Relaxed structures: Fdd2 Sr3As4(110) on F-43m ZnS(100)

2 cells of Sr3As4(110) on 10 of ZnS(100), with [1-10] along [02-1]; the film is strained by +3.2% and +0.4% in the plane and −0.9% along its normal. The learned potential PET-MAD placed the film on the substrate, for up to three pairs of terminations. DFT then relaxed up to 6 Å on each side of the interface, with the rest of the substrate held and the rest of the film rigid, and the same atoms of each slab alone.

The interface (64 As, 70 S, 48 Sr and 70 Zn atoms), relaxed in r2SCAN+rVV10:
252
Lattice="-3.7975 11.3925 0 -11.3925 -3.7975 0 0 0 53.76" pbc="T T F"
Zn -9.499 -1.897 6.526
Zn -5.702 1.901 6.526
Zn -9.499 5.698 6.526
Zn -1.904 5.698 6.526
Zn -5.702 9.496 6.526
S -11.607 -1.897 6.727
S -7.39 -1.896 6.723
S -11.188 1.901 6.723
S -7.809 1.901 6.727
S -3.593 1.901 6.723
S -11.607 5.699 6.727
S -7.39 5.699 6.723
S -4.012 5.698 6.727
S -7.809 9.496 6.727
S -3.593 9.496 6.723
Zn -11.395 0.003 8.113
Zn -7.597 0.001 8.114
Zn -3.8 0.003 8.113
Zn -0.002 0.001 8.114
Zn -11.394 3.799 8.114
Zn -7.597 3.801 8.113
Zn -3.799 3.799 8.114
Zn -11.395 7.598 8.113
Zn -7.597 7.596 8.114
Zn -3.8 7.598 8.113
S -9.496 -0.014 9.464
S -5.698 0.018 9.465
S -1.901 -0.015 9.464
S -13.294 3.783 9.464
S -9.496 3.815 9.465
S -5.699 3.783 9.464
S -1.901 3.815 9.465
S -13.293 7.613 9.465
S -9.496 7.58 9.464
S -5.698 7.613 9.465
Zn -9.493 -1.897 10.825
Zn -5.696 -1.899 10.804
Zn -9.493 1.899 10.804
Zn -5.696 1.901 10.825
Zn -1.898 1.899 10.804
Zn -13.291 5.696 10.804
Zn -9.493 5.698 10.825
Zn -5.696 5.696 10.804
Zn -1.898 5.698 10.825
Zn -5.696 9.496 10.825
S -11.393 -1.899 12.147
S -7.595 -1.899 12.147
S -11.393 1.899 12.147
S -7.595 1.899 12.147
S -3.797 1.899 12.147
S -11.393 5.696 12.147
S -7.595 5.696 12.147
S -3.797 5.696 12.147
S -7.595 9.494 12.147
S -3.797 9.494 12.147
Zn -11.393 0 13.49
Zn -7.595 0 13.49
Zn -3.797 0 13.49
Zn 0 0 13.49
Zn -11.393 3.798 13.49
Zn -7.595 3.798 13.49
Zn -3.797 3.797 13.49
Zn -11.393 7.595 13.49
Zn -7.595 7.595 13.49
Zn -3.797 7.595 13.49
S -9.494 0 14.832
S -5.696 0 14.832
S -1.899 0 14.832
S -13.291 3.797 14.832
S -9.494 3.798 14.832
S -5.696 3.797 14.832
S -1.899 3.797 14.832
S -13.291 7.595 14.832
S -9.494 7.595 14.832
S -5.696 7.595 14.832
Zn -9.494 -1.899 16.175
Zn -5.696 -1.899 16.175
Zn -9.494 1.899 16.175
Zn -5.696 1.899 16.175
Zn -1.899 1.899 16.175
Zn -13.291 5.696 16.175
Zn -9.494 5.696 16.175
Zn -5.696 5.696 16.175
Zn -1.899 5.696 16.175
Zn -5.696 9.494 16.175
S -11.393 -1.899 17.518
S -7.595 -1.899 17.518
S -11.393 1.899 17.518
S -7.595 1.899 17.518
S -3.797 1.899 17.518
S -11.393 5.696 17.518
S -7.595 5.696 17.518
S -3.797 5.696 17.518
S -7.595 9.494 17.518
S -3.797 9.494 17.518
Zn -11.415 7.596 18.829
Zn -3.763 7.599 18.831
Zn -11.345 -0.013 18.864
Zn -7.604 0.003 18.884
Zn -3.875 0.001 18.871
Zn -0.052 0.007 18.857
Zn -11.33 3.799 18.851
Zn -7.596 3.798 18.871
Zn -3.768 3.785 18.877
Zn -7.6 7.596 18.853
S -13.245 3.798 20.146
S -13.317 7.62 20.13
S -5.661 7.583 20.126
S -9.527 7.659 20.128
S -1.962 -0.015 20.182
S -5.686 3.697 20.192
S -1.832 3.692 20.235
S -9.495 0.006 20.307
S -5.743 0.043 20.261
S -9.478 3.856 20.252
Zn -13.2 1.91 21.428
Zn -5.633 5.641 21.404
Zn -13.26 5.722 21.459
Zn -5.758 9.461 21.489
Zn -9.395 -2.02 21.619
Zn -5.824 -1.899 21.56
Zn -9.39 1.975 21.604
Zn -9.589 5.861 21.56
Zn -1.975 1.76 21.656
Zn -5.696 1.892 21.704
S -3.679 5.413 22.679
S -7.505 5.977 22.691
Zn -11.349 -0.118 22.787
S -7.662 9.362 22.788
S -3.797 9.544 22.756
S -11.499 5.785 22.884
S -11.4 -2.233 22.987
S -7.599 -1.775 23.022
S -11.354 2.012 23.01
S -3.826 1.879 23.119
S -7.595 1.988 23.132
Zn -4.072 7.459 23.465
Zn -8.169 4.111 23.655
Zn -3.73 -0.189 24.062
Zn -11.883 7.676 24.141
Sr -8.296 7.561 25.076
As -9.887 4.838 25.168
Sr -3.868 4.048 25.357
Sr -9.48 1.814 25.532
As -5.163 7.003 25.485
Sr -4 10.129 25.627
As -3.188 -0.881 26.297
As -8.038 -0.98 26.474
As -12.629 7.962 26.452
As -2.237 1.381 26.593
As -2.999 7.164 26.67
As -8.162 4.872 26.918
Sr -11.578 4.953 27.602
Sr -11.001 -1.401 27.712
Sr -5.422 0.612 27.715
Sr -5.855 6.419 28.197
As -10.738 1.62 28.402
As -4.95 3.529 28.405
As -8.535 0.363 28.508
As -8.956 6.594 28.55
As -3.358 8.688 28.58
As -2.742 2.386 28.768
Sr -2.391 5.478 29.448
Sr -11.369 8.668 29.358
Sr -5.766 10.694 29.4
Sr -8.303 3.46 29.569
As -10.439 5.79 30.405
As -10.698 -2.83 30.48
As -5.001 -0.932 30.48
As -4.701 7.882 30.545
Sr -10.234 0.329 31.338
Sr -4.538 2.228 31.338
Sr -13.561 5.607 31.383
Sr -7.865 7.506 31.383
As -12.387 2.614 32.244
As -6.691 4.512 32.244
As -9.046 -2.663 32.309
As -3.35 -0.764 32.309
As -7.618 2.199 32.29
As -1.921 4.098 32.29
Sr -6.489 -0.889 33.249
Sr -0.792 1.01 33.249
Sr -9.806 4.321 33.245
Sr -4.11 6.22 33.245
As -9.593 -1.041 34.19
As -3.897 0.858 34.19
As -12.906 4.131 34.249
As -7.21 6.03 34.249
As -9.357 7.306 34.199
As -3.661 9.204 34.199
Sr -12.034 1.05 35.114
Sr -6.338 2.949 35.114
Sr -12.567 7.254 35.163
Sr -6.87 9.153 35.163
As -11.015 -1.891 36.02
As -5.319 0.007 36.02
As -9.401 2.774 36.148
As -3.705 4.673 36.148
Sr -8.938 5.934 37.005
Sr -3.242 7.832 37.005
Sr -8.467 -0.181 37.051
Sr -2.771 1.718 37.051
As -11.09 8.218 37.911
As -5.394 10.117 37.911
As -7.75 2.942 37.976
As -2.053 4.841 37.976
As -12.018 5.905 37.958
As -6.321 7.804 37.958
Sr -10.409 -3.366 38.913
Sr -4.712 -1.467 38.913
Sr -10.888 2.817 38.916
Sr -5.192 4.716 38.916
As -7.812 -1.657 39.916
As -9.959 -0.381 39.866
As -2.116 0.242 39.916
As -4.263 1.517 39.866
As -8.297 4.564 39.858
As -2.601 6.463 39.858
Sr -7.473 1.466 40.83
Sr -1.776 3.365 40.83
Sr -10.738 6.655 40.781
Sr -5.042 8.554 40.781
As -9.719 3.713 41.687
As -4.023 5.612 41.687
As -13.801 6.48 41.815
As -8.105 8.379 41.815
Sr -9.553 -1.793 42.648
Sr -3.856 0.106 42.648
Sr -12.873 3.533 42.724
Sr -7.176 5.431 42.724
As -11.685 0.545 43.611
As -5.989 2.443 43.611
As -12.114 6.67 43.605
As -6.418 8.569 43.605
As -7.038 0.151 43.769
As -1.342 2.049 43.769
Sr -9.147 2.383 44.45
Sr -3.451 4.282 44.45
Sr -9.521 8.394 44.597
Sr -3.824 10.293 44.597
As -12.509 8.311 45.503
As -6.813 10.209 45.503
As -8.552 5.204 45.608
As -2.856 7.102 45.608
As -12.183 1.891 45.718
As -6.487 3.79 45.718
Sr -11.171 -1.227 46.295
Sr -5.474 0.672 46.295
Sr -11.889 5.223 46.423
Sr -6.193 7.121 46.423
As -13.933 7.438 47.268
As -8.237 9.337 47.268

The strained slab of Fdd2 Sr3As4(110) alone (64 As and 48 Sr atoms), relaxed in r2SCAN+rVV10:
112
Lattice="-3.7975 11.3925 0 -11.3925 -3.7975 0 0 0 35.84" pbc="T T F"
As -9.951 4.94 6.748
As -4.254 6.838 6.748
Sr -9.622 7.934 7.577
Sr -3.926 9.833 7.577
Sr -9.133 2.173 7.697
Sr -3.436 4.071 7.696
As -8.068 -0.97 8.278
As -2.371 0.929 8.278
As -12.65 8.053 8.378
As -6.954 9.952 8.378
As -8.273 5.125 8.473
As -2.576 7.024 8.474
Sr -11.524 4.961 9.426
Sr -5.827 6.858 9.426
Sr -11.023 -1.424 9.529
Sr -5.327 0.475 9.529
As -10.675 1.626 10.227
As -4.978 3.524 10.226
As -8.463 0.424 10.389
As -2.767 2.323 10.389
As -8.963 6.628 10.42
As -3.267 8.527 10.42
Sr -8.167 3.597 11.343
Sr -2.471 5.496 11.343
Sr -11.415 8.7 11.264
Sr -5.719 10.598 11.264
As -10.693 -2.836 12.308
As -4.996 -0.938 12.308
As -10.439 5.806 12.258
As -4.742 7.704 12.258
Sr -10.229 0.323 13.166
Sr -4.533 2.222 13.166
Sr -13.556 5.601 13.211
Sr -7.86 7.5 13.211
As -9.041 -2.669 14.137
As -3.345 -0.77 14.137
As -7.613 2.193 14.118
As -12.382 2.608 14.072
As -1.916 4.092 14.118
As -6.686 4.506 14.072
Sr -6.484 -0.895 15.076
Sr -0.787 1.004 15.076
Sr -9.801 4.315 15.073
Sr -4.105 6.213 15.073
As -9.588 -1.047 16.018
As -3.892 0.852 16.018
As -9.352 7.299 16.027
As -3.655 9.198 16.027
As -12.901 4.125 16.077
As -7.205 6.024 16.077
Sr -12.029 1.044 16.942
Sr -6.333 2.943 16.942
Sr -12.562 7.248 16.991
Sr -6.865 9.147 16.991
As -11.01 -1.897 17.847
As -5.314 0.001 17.847
As -9.396 2.768 17.976
As -3.7 4.667 17.976
Sr -8.933 5.928 18.833
Sr -3.237 7.826 18.833
Sr -8.462 -0.187 18.878
Sr -2.766 1.712 18.878
As -11.085 8.212 19.739
As -5.389 10.111 19.739
As -7.745 2.936 19.804
As -2.048 4.834 19.804
As -12.012 5.899 19.786
As -6.316 7.798 19.786
Sr -10.403 -3.372 20.741
Sr -4.707 -1.473 20.741
Sr -10.883 2.811 20.744
Sr -5.187 4.71 20.744
As -7.807 -1.663 21.744
As -9.954 -0.387 21.694
As -2.111 0.236 21.744
As -4.258 1.511 21.694
As -8.292 4.558 21.685
As -2.596 6.457 21.685
Sr -10.733 6.649 22.609
Sr -5.037 8.547 22.609
Sr -7.468 1.46 22.658
Sr -1.771 3.359 22.658
As -9.714 3.707 23.515
As -4.018 5.606 23.515
As -13.796 6.474 23.643
As -8.1 8.373 23.643
Sr -9.547 -1.799 24.476
Sr -3.851 0.1 24.476
Sr -12.868 3.527 24.552
Sr -7.171 5.425 24.552
As -11.68 0.539 25.439
As -5.984 2.437 25.439
As -12.109 6.664 25.433
As -6.412 8.563 25.433
As -7.033 0.144 25.597
As -1.337 2.043 25.597
Sr -9.142 2.377 26.278
Sr -3.446 4.276 26.278
Sr -9.515 8.388 26.425
Sr -3.819 10.287 26.425
As -12.504 8.305 27.331
As -6.807 10.203 27.331
As -8.547 5.198 27.436
As -2.85 7.096 27.436
As -12.178 1.885 27.546
As -6.482 3.784 27.546
Sr -11.166 -1.233 28.123
Sr -5.469 0.666 28.123
Sr -11.884 5.217 28.251
Sr -6.188 7.115 28.251
As -13.928 7.432 29.096
As -8.232 9.331 29.096

The interface (64 As, 70 S, 48 Sr and 70 Zn atoms), relaxed in r2SCAN+rVV10:
252
Lattice="-3.7975 11.3925 0 -11.3925 -3.7975 0 0 0 56" pbc="T T F"
S -11.397 -1.899 7.027
S -7.599 1.899 7.027
S -11.397 5.696 7.027
S -3.802 5.696 7.027
S -7.599 9.494 7.027
Zn -11.396 -3.345 8.636
Zn -11.395 -0.449 8.634
Zn -3.8 -0.449 8.634
Zn -7.599 0.452 8.636
Zn -7.597 3.349 8.634
Zn -11.396 4.25 8.636
Zn -3.801 4.25 8.636
Zn -11.395 7.146 8.634
Zn -3.8 7.146 8.634
Zn -7.599 8.047 8.636
S -9.5 0.003 9.9
S -5.699 0.003 9.898
S -1.905 0.003 9.9
S -13.297 3.801 9.9
S -9.496 3.8 9.898
S -5.702 3.801 9.9
S -1.901 3.8 9.898
S -13.294 7.598 9.898
S -9.5 7.598 9.9
S -5.699 7.598 9.898
Zn -9.471 -1.896 11.252
Zn -5.725 -1.896 11.254
Zn -13.268 1.902 11.252
Zn -9.522 1.902 11.254
Zn -5.673 1.902 11.252
Zn -1.927 1.902 11.254
Zn -13.32 5.699 11.254
Zn -9.471 5.699 11.252
Zn -5.725 5.699 11.254
Zn -5.673 9.497 11.252
S -11.395 -1.899 12.58
S -7.598 -1.898 12.609
S -11.395 1.899 12.609
S -7.598 1.899 12.58
S -3.8 1.899 12.609
S -11.395 5.696 12.58
S -7.598 5.697 12.609
S -3.8 5.696 12.58
S -7.598 9.494 12.58
S -3.8 9.494 12.609
Zn -11.393 0 13.935
Zn -7.595 0 13.935
Zn -3.797 0 13.935
Zn 0 0 13.935
Zn -11.393 3.798 13.935
Zn -7.595 3.798 13.935
Zn -3.797 3.797 13.935
Zn -11.393 7.595 13.935
Zn -7.595 7.595 13.935
Zn -3.797 7.595 13.935
S -9.494 0 15.277
S -5.696 0 15.277
S -1.899 0 15.277
S -13.291 3.797 15.277
S -9.494 3.798 15.277
S -5.696 3.797 15.277
S -1.899 3.797 15.277
S -13.291 7.595 15.277
S -9.494 7.595 15.277
S -5.696 7.595 15.277
Zn -9.494 -1.899 16.62
Zn -5.696 -1.899 16.62
Zn -9.494 1.899 16.62
Zn -5.696 1.899 16.62
Zn -1.899 1.899 16.62
Zn -13.291 5.696 16.62
Zn -9.494 5.696 16.62
Zn -5.696 5.696 16.62
Zn -1.899 5.696 16.62
Zn -5.696 9.494 16.62
S -11.393 -1.899 17.963
S -7.595 -1.899 17.963
S -11.393 1.899 17.963
S -7.595 1.899 17.963
S -3.797 1.899 17.963
S -11.393 5.696 17.963
S -7.595 5.696 17.963
S -3.797 5.696 17.963
S -7.595 9.494 17.963
S -3.797 9.494 17.963
Zn -11.393 0 19.305
Zn -7.595 0 19.305
Zn -3.797 0 19.305
Zn 0 0 19.305
Zn -11.393 3.798 19.305
Zn -7.595 3.798 19.305
Zn -3.797 3.797 19.305
Zn -11.393 7.595 19.305
Zn -7.595 7.595 19.305
Zn -3.797 7.595 19.305
S -1.891 -0.012 20.617
S -9.507 0.063 20.607
S -5.69 0.063 20.637
S -5.706 3.83 20.642
S -13.288 7.48 20.602
S -9.489 7.529 20.631
S -13.294 3.8 20.688
S -9.502 3.836 20.673
S -1.913 3.802 20.658
S -5.676 7.558 20.708
Zn -9.529 -1.94 21.767
Zn -9.486 9.472 21.849
Zn -9.527 1.939 22.008
Zn -1.86 1.866 21.954
Zn -5.764 1.976 21.993
Zn -1.929 5.704 22.02
Zn -5.538 9.519 21.989
Zn -5.711 5.64 22.073
Zn -13.238 5.661 22.115
Zn -9.594 5.708 22.084
S -7.635 -1.824 23.033
S -7.556 9.498 23.149
S -11.323 -1.938 23.199
S -3.801 1.927 23.312
S -11.438 1.839 23.378
S -7.628 1.91 23.369
S -7.646 5.648 23.483
S -3.814 5.658 23.47
S -3.743 9.584 23.458
S -11.387 5.631 23.558
Zn -4.424 -0.017 24.31
Zn -11.785 7.756 24.273
Zn -10.548 -0.097 24.458
Zn -3.071 3.763 24.504
Zn -7.246 7.681 24.472
Zn -8.28 3.694 24.612
Zn -8.096 -0.092 24.713
Zn -11.157 -3.642 24.826
Zn -3.919 7.66 24.817
Zn -11.649 3.118 25.284
S -6.028 -0.647 25.67
S -1.499 3.278 26.063
S -13.006 7.997 26.132
S -5.806 7.978 26.088
As -1.667 0.942 26.235
S -9.634 3.46 26.355
As -13.635 3.841 26.496
Sr -11.513 5.757 27.296
Sr -9.967 -0.749 27.525
Sr -5.837 5.495 27.617
Sr -4.107 -0.314 27.709
As -7.092 0.357 28.427
As -0.633 0.555 28.41
As -5.666 2.431 28.444
As -2.515 6.036 28.364
As -8.709 6.339 28.447
As -7.518 8.371 29.022
Sr -4.275 8.888 29.024
Sr -8.691 2.968 29.243
Sr -2.524 3.156 29.156
Sr -10.514 8.702 29.585
As -10.782 0.752 30.151
As -4.244 5.948 30.23
As -12.622 6.457 30.181
As -2.292 0.143 30.286
As -10.301 5.521 30.367
As -8.485 -0.179 30.46
Sr -12.621 3.303 31.168
Sr -10.754 -2.375 31.273
Sr -5.474 0.987 31.253
Sr -7.298 6.583 31.382
As -2.472 1.887 32.039
As -4.299 7.61 32.043
As -7.171 3.5 32.25
As -9.07 9.197 32.25
Sr -9.421 1.234 33.107
Sr -11.32 6.93 33.107
Sr -4.247 4.526 33.153
Sr -6.146 10.222 33.153
As -12.54 1.585 34.014
As -14.439 7.282 34.014
As -9.347 -1.981 34.06
As -6.315 2.078 34.078
As -11.246 3.715 34.06
As -8.213 7.775 34.078
Sr -6.199 -1.032 35.018
Sr -0.965 2.294 35.015
Sr -8.098 4.664 35.018
Sr -2.864 7.99 35.015
As -3.083 0.144 35.968
As -7.94 1.543 35.96
As -2.673 4.888 36.019
As -4.982 5.84 35.968
As -9.839 7.239 35.96
As -4.572 10.584 36.019
Sr -11.078 2.241 36.884
Sr -4.968 2.742 36.932
Sr -12.977 7.938 36.884
Sr -6.867 8.438 36.932
As -8.113 3.191 37.789
As -10.012 8.887 37.789
As -10.877 -0.9 37.917
As -12.776 4.797 37.917
Sr -7.953 0.126 38.82
Sr -1.734 0.632 38.775
Sr -9.852 5.823 38.82
Sr -3.633 6.328 38.775
As -10.02 -2.321 39.746
As -4.854 0.983 39.681
As -3.559 3.113 39.727
As -11.919 3.375 39.746
As -6.752 6.679 39.681
As -5.458 8.809 39.727
Sr -11.804 0.264 40.686
Sr -6.57 3.591 40.682
Sr -13.703 5.961 40.686
Sr -8.468 9.287 40.682
As -11.646 -2.857 41.627
As -8.688 1.44 41.636
As -13.545 2.84 41.627
As -10.586 7.136 41.636
As -6.379 0.488 41.686
As -8.278 6.184 41.686
Sr -8.674 -1.658 42.6
Sr -3.391 1.639 42.551
Sr -10.573 4.038 42.6
Sr -5.29 7.335 42.551
As -11.819 -1.209 43.456
As -13.718 4.487 43.456
As -5.089 4.194 43.585
As -6.988 9.891 43.585
Sr -7.315 1.962 44.417
Sr -9.213 7.658 44.417
Sr -2.174 5.22 44.494
Sr -4.073 10.916 44.494
As -10.464 2.265 45.38
As -4.229 2.731 45.374
As -12.363 7.962 45.38
As -6.128 8.427 45.374
As -7.361 -1.216 45.538
As -9.259 4.48 45.538
Sr -10.412 -0.868 46.22
Sr -12.311 4.828 46.22
Sr -4.052 -0.379 46.367
Sr -5.951 5.318 46.367
As -5.778 2.062 47.273
As -7.677 7.758 47.273
As -0.919 0.761 47.377
As -2.817 6.457 47.377
As -11.84 1.856 47.488
As -13.739 7.552 47.488
Sr -8.738 2.917 48.065
Sr -10.637 8.613 48.065
Sr -2.936 3.419 48.193
Sr -4.835 9.116 48.193
As -5.935 3.725 49.038
As -7.834 9.421 49.038
